Relaxed structures: Cu3BiSe4

In Cu3BiSe4, one Cu atom in 12 (site 1 of 2) was replaced by Zn or Cd. All runs used one cell of 32 atoms, in which the atoms and the lattice relaxed.

Cu3BiSe4 (Pmn21), relaxed in r2SCAN+rVV10:
{"group": "Pmn2_1", "cell": {"a": 7.992, "b": 6.858, "c": 6.703}, "sites": [["Bi", "2a", 0, 0.1694, 0.9983], ["Cu", "2a", 0, 0.8237, 0.4985], ["Cu", "4b", 0.249, 0.3316, 0.4929], ["Se", "2a", 0, 0.1579, 0.4171], ["Se", "2a", 0, 0.7947, 0.8503], ["Se", "4b", 0.221, 0.6468, 0.3447]]}

Cu3BiSe4 (Pmn21), relaxed in HSE06:
{"group": "Pmn2_1", "cell": {"a": 8.09, "b": 6.987, "c": 6.679}, "sites": [["Bi", "2a", 0, 0.1638, 0.9935], ["Cu", "2a", 0, 0.8363, 0.4922], ["Cu", "4b", 0.2494, 0.3319, 0.4938], ["Se", "2a", 0, 0.1701, 0.3946], ["Se", "2a", 0, 0.8071, 0.856], ["Se", "4b", 0.2325, 0.6552, 0.3577]]}

Zn substituting for Cu (site 1 of 2) in Cu3BiSe4 (Pmn21), 1 in 12, relaxed in r2SCAN:
32
Lattice="0 6.9124 6.7379 0 -6.9461 6.7726 8.0549 -0.0169 6.7553" pbc="T T T"
Zn 0 1.211 3.389
Se 0 -1.16 3.961
Se 1.85 2.447 4.421
Cu 2.049 -4.631 6.815
Bi 0 -1.163 6.803
Cu 4.015 -1.243 6.77
Cu 2.018 2.266 6.821
Bi 0 5.698 6.759
Se 4.031 1.067 7.3
Se 0 -5.537 7.71
Se 2.245 -2.46 7.81
Se 5.788 -2.477 7.799
Se 0 1.425 7.796
Se 2.267 4.452 7.781
Bi 4.066 -5.804 10.144
Bi 3.988 1.125 10.127
Cu 2.045 4.594 10.146
Cu 2.001 -2.301 10.182
Cu 6.01 -2.336 10.163
Cu 0 1.213 10.176
Cu 6.054 4.628 10.165
Se 0 -1.105 10.705
Se 4.023 -1.441 11.15
Se 4.032 5.488 11.133
Se 6.264 -4.489 11.198
Se 1.791 2.44 11.18
Se 6.205 2.43 11.176
Cu 4.04 -1.26 13.525
Cu 6.006 -4.648 13.57
Cu 6.037 2.249 13.576
Se 4.023 1.05 14.056
Se 5.81 -2.477 14.565

Zn substituting for Cu (site 1 of 2) in Cu3BiSe4 (Pmn21), 1 in 12, relaxed in PBEsol:
32
Lattice="0 6.8539 6.6794 0 -6.8839 6.7103 7.9815 -0.015 6.6949" pbc="T T T"
Zn 0 1.2 3.358
Se 0 -1.156 3.93
Se 1.823 2.448 4.391
Cu 3.982 -1.228 6.703
Bi 0 5.631 6.698
Cu 2.024 -4.597 6.752
Bi 0 -1.162 6.756
Cu 1.998 2.244 6.755
Se 3.995 1.058 7.224
Se 0 -5.485 7.635
Se 2.249 -2.454 7.744
Se 5.714 -2.469 7.739
Se 0 1.43 7.726
Se 2.267 4.4 7.723
Bi 3.946 1.131 10.037
Bi 4.035 -5.738 10.052
Cu 1.986 -2.274 10.086
Cu 5.956 -2.304 10.075
Cu 0 1.203 10.079
Cu 2.025 4.565 10.059
Cu 5.995 4.595 10.071
Se 0 -1.092 10.591
Se 3.996 5.435 11.035
Se 6.231 -4.43 11.105
Se 3.985 -1.434 11.05
Se 1.75 2.439 11.089
Se 6.158 2.433 11.085
Cu 5.958 -4.612 13.447
Cu 4 -1.243 13.398
Cu 5.984 2.229 13.45
Se 3.987 1.043 13.919
Se 5.732 -2.469 14.439

Zn substituting for Cu (site 1 of 2) in Cu3BiSe4 (Pmn21), 1 in 12, relaxed in r2SCAN+rVV10:
32
Lattice="0 6.8648 6.7087 0 -6.9012 6.7462 8.0122 -0.0182 6.7275" pbc="T T T"
Zn 0 1.207 3.37
Se 0 -1.15 3.943
Se 1.836 2.436 4.408
Cu 3.992 -1.244 6.736
Bi 0 5.643 6.727
Cu 2.037 -4.608 6.789
Bi 0 -1.162 6.773
Cu 2.009 2.242 6.79
Se 4.011 1.051 7.265
Se 0 -5.508 7.677
Se 2.237 -2.451 7.785
Se 5.747 -2.469 7.773
Se 0 1.418 7.766
Se 2.265 4.414 7.754
Bi 4.048 -5.757 10.099
Cu 1.989 -2.283 10.142
Cu 5.979 -2.315 10.121
Bi 3.964 1.126 10.08
Cu 0 1.211 10.131
Cu 2.033 4.568 10.102
Cu 6.023 4.6 10.123
Se 0 -1.091 10.661
Se 4.001 -1.43 11.103
Se 1.775 2.431 11.142
Se 6.177 2.418 11.136
Se 4.011 5.453 11.084
Se 6.238 -4.452 11.161
Cu 5.975 -4.626 13.517
Cu 4.021 -1.262 13.463
Cu 6.003 2.224 13.518
Se 4.001 1.033 13.992
Se 5.776 -2.47 14.512

Zn substituting for Cu (site 1 of 2) in Cu3BiSe4 (Pmn21), 1 in 12, relaxed in HSE06:
32
Lattice="0 6.9979 6.694 0 -7.0132 6.7092 8.1218 -0.0077 6.7016" pbc="T T T"
Zn 0 1.151 3.382
Se 0 -1.226 4.059
Se 1.916 2.423 4.322
Cu 4.057 -1.147 6.736
Bi 0 5.775 6.745
Cu 2.068 -4.673 6.753
Bi 0 -1.164 6.796
Cu 2.018 2.31 6.777
Se 4.056 1.17 7.376
Se 0 -5.671 7.617
Se 2.212 -2.425 7.664
Se 5.895 -2.436 7.658
Se 0 1.354 7.695
Se 2.227 4.569 7.651
Bi 4.102 -5.877 10.08
Cu 2.016 -2.315 10.084
Cu 6.072 -2.339 10.078
Bi 4.02 1.128 10.072
Cu 0 1.152 10.132
Cu 2.05 4.666 10.071
Cu 6.106 4.691 10.076
Se 0 -1.184 10.756
Se 6.254 -4.581 11.032
Se 4.057 -1.366 11.016
Se 1.868 2.424 11.024
Se 6.206 2.416 11.024
Se 4.065 5.639 11.008
Cu 4.065 -1.155 13.437
Cu 6.054 -4.68 13.454
Cu 6.104 2.302 13.478
Se 4.066 1.162 14.078
Se 5.909 -2.433 14.366

Cd substituting for Cu (site 1 of 2) in Cu3BiSe4 (Pmn21), 1 in 12, relaxed in r2SCAN:
32
Lattice="0 6.9409 6.7541 0 -7.0096 6.8247 8.0794 -0.0343 6.7894" pbc="T T T"
Cd 0 1.167 3.399
Se 0 -1.367 4.119
Se 1.962 2.557 4.5
Bi 0 5.641 6.701
Cu 2.085 -4.715 6.817
Cu 4.008 -1.256 6.825
Bi 0 -1.169 6.917
Cu 2.04 2.337 6.896
Se 4.017 1.061 7.338
Se 0 -5.682 7.587
Se 2.241 -2.54 7.823
Se 0 1.513 7.816
Se 5.789 -2.45 7.895
Se 2.29 4.525 7.859
Bi 4.052 -5.889 10.208
Cu 2.016 -2.307 10.204
Bi 4.028 1.086 10.173
Cu 0 1.216 10.181
Cu 2.097 4.561 10.229
Cu 6.064 4.668 10.169
Cu 5.982 -2.414 10.264
Se 0 -1.11 10.674
Se 6.24 -4.599 11.227
Se 4.024 -1.471 11.236
Se 1.839 2.376 11.192
Se 4.055 5.504 11.201
Se 6.117 2.523 11.289
Cu 5.995 -4.75 13.606
Cu 4.072 -1.29 13.615
Cu 6.04 2.303 13.685
Se 4.062 1.027 14.127
Se 5.838 -2.574 14.613

Cd substituting for Cu (site 1 of 2) in Cu3BiSe4 (Pmn21), 1 in 12, relaxed in PBEsol:
32
Lattice="0 6.8805 6.6934 0 -6.947 6.7616 8.0035 -0.0332 6.7275" pbc="T T T"
Cd 0 1.15 3.366
Se 0 -1.36 4.085
Se 1.927 2.556 4.465
Bi 0 5.573 6.634
Cu 2.057 -4.677 6.756
Cu 3.972 -1.243 6.757
Cu 2.017 2.312 6.825
Bi 0 -1.167 6.876
Se 3.979 1.051 7.256
Se 0 -5.625 7.515
Se 0 1.509 7.748
Se 2.248 -2.532 7.761
Se 5.717 -2.445 7.828
Se 2.286 4.469 7.794
Bi 4.013 -5.828 10.112
Cu 1.999 -2.279 10.108
Bi 3.991 1.086 10.078
Cu 0 1.212 10.09
Cu 2.073 4.531 10.136
Cu 6.004 4.634 10.074
Cu 5.931 -2.383 10.17
Se 0 -1.094 10.559
Se 6.2 -4.54 11.134
Se 3.986 -1.469 11.134
Se 1.804 2.374 11.099
Se 4.018 5.445 11.1
Se 6.077 2.523 11.192
Cu 5.946 -4.71 13.483
Cu 4.032 -1.277 13.485
Cu 5.986 2.279 13.552
Se 4.024 1.018 13.983
Se 5.755 -2.565 14.488

Cd substituting for Cu (site 1 of 2) in Cu3BiSe4 (Pmn21), 1 in 12, relaxed in r2SCAN+rVV10:
32
Lattice="0 6.8922 6.7248 0 -6.9649 6.7997 8.0326 -0.0364 6.7622" pbc="T T T"
Cd 0 1.151 3.375
Se 0 -1.363 4.121
Se 1.937 2.549 4.487
Bi 0 5.567 6.651
Cu 2.071 -4.703 6.791
Cu 3.977 -1.258 6.795
Bi 0 -1.156 6.904
Cu 2.03 2.327 6.866
Se 3.988 1.045 7.302
Se 0 -5.675 7.55
Se 2.228 -2.541 7.793
Se 0 1.529 7.787
Se 2.286 4.497 7.841
Se 5.747 -2.431 7.879
Bi 4.012 1.082 10.126
Cu 0 1.224 10.134
Cu 6.033 4.637 10.12
Bi 4.021 -5.847 10.164
Cu 5.946 -2.394 10.232
Cu 1.999 -2.291 10.158
Cu 2.087 4.535 10.195
Se 0 -1.087 10.607
Se 6.202 -4.568 11.19
Se 3.994 -1.464 11.194
Se 1.83 2.361 11.152
Se 6.095 2.513 11.25
Se 4.039 5.465 11.157
Cu 5.962 -4.739 13.553
Cu 4.056 -1.294 13.557
Cu 6.002 2.29 13.628
Se 4.045 1.009 14.064
Se 5.804 -2.578 14.555

Cd substituting for Cu (site 1 of 2) in Cu3BiSe4 (Pmn21), 1 in 12, relaxed in HSE06:
32
Lattice="0 7.0151 6.7111 0 -7.0493 6.745 8.1756 -0.0171 6.728" pbc="T T T"
Cd 0 1.166 3.412
Se 0 -1.383 4.154
Se 2.08 2.502 4.397
Bi 0 5.768 6.737
Cu 2.105 -4.7 6.752
Cu 4.087 -1.142 6.767
Bi 0 -1.218 6.873
Cu 2.042 2.336 6.86
Se 4.084 1.171 7.415
Se 0 -5.698 7.515
Se 2.256 -2.455 7.686
Se 5.921 -2.428 7.707
Se 0 1.344 7.692
Se 2.254 4.604 7.69
Bi 4.139 -5.929 10.12
Cu 6.084 -2.385 10.132
Cu 2.048 -2.312 10.101
Cu 0 1.125 10.14
Bi 4.037 1.103 10.103
Cu 2.091 4.648 10.115
Cu 6.128 4.72 10.084
Se 0 -1.23 10.764
Se 6.275 -4.647 11.049
Se 1.901 2.385 11.032
Se 4.088 -1.371 11.071
Se 6.096 2.485 11.125
Se 4.088 5.661 11.054
Cu 6.07 -4.717 13.48
Cu 4.089 -1.159 13.495
Cu 6.134 2.319 13.588
Se 4.091 1.154 14.144
Se 5.919 -2.472 14.414
